Relaxed surfaces of WC2V2Au2 (P63/mmc)

Miller indices refer to the conventional cell with roughly a = 2.9 Å, c = 23.5 Å. A slab's termination, or an adsorbate's site, needn't be the most stable one. Unless it was free, the lattice is the bulk crystal's, which may come from another functional.

A (0001) slab (4 Au, 4 C, 4 V and 2 W atoms), relaxed in r2SCAN:
14
Lattice="3.0274 0 0 -1.5137 2.6218 0 0 0 34.8566" pbc="T T F"
Au 1.514 0.874 7.387
V 0 0 9.528
C 0 1.748 10.437
W 1.514 0.874 11.81
C 0 1.748 13.16
V 0 0 14.092
Au 1.514 0.874 16.26
Au 0 1.748 18.597
V 0 0 20.765
C 1.514 0.874 21.697
W 0 1.748 23.047
C 1.514 0.874 24.419
V 0 0 25.328
Au 0 1.748 27.469
